Relaxed surfaces of DyS (Fm-3m)

Miller indices refer to the conventional cell with roughly a = 5.5 Å. A slab's termination, or an adsorbate's site, needn't be the most stable one. Unless it was free, the lattice is the bulk crystal's, which may come from another functional.

A (100) slab (6 Dy and 6 S atoms), relaxed in r2SCAN:
12
Lattice="3.8905 0 0 0 3.8905 0 0 0 29.0951" pbc="T T F"
S 1.945 1.945 7.499
Dy 0 0 7.865
Dy 1.945 1.945 10.391
S 0 0 10.456
Dy 0 0 13.12
S 1.945 1.945 13.195
S 0 0 15.9
Dy 1.945 1.945 15.975
S 1.945 1.945 18.639
Dy 0 0 18.704
Dy 1.945 1.945 21.23
S 0 0 21.596
